Relaxed structures from a DFT study of gaseous IrO2; name: iridium dioxide

They can include metastable forms and fragments. An ion may have rearranged or come apart. Learned potentials proposed many of the starting structures.

The neutral form of IrO2 (1 Ir and 2 O atoms, doublet), relaxed in ωB97X-D3(BJ):
3
pbc="F F F"
Ir -0.012 -0.131 0.001
O 1.567 -0.077 0.573
O -1.555 0.208 -0.573

The cation of IrO2 (1 Ir and 2 O atoms, charge +1, singlet), relaxed in ωB97X-D3(BJ):
3
pbc="F F F"
Ir 0.058 0.336 -0.052
O 1.425 -0.332 0.594
O -1.483 -0.005 -0.542

The anion of IrO2 (1 Ir and 2 O atoms, charge -1, singlet), relaxed in ωB97X-D3(BJ):
3
pbc="F F F"
Ir -0.001 -0.006 0
O 1.598 -0.148 0.579
O -1.597 0.154 -0.579
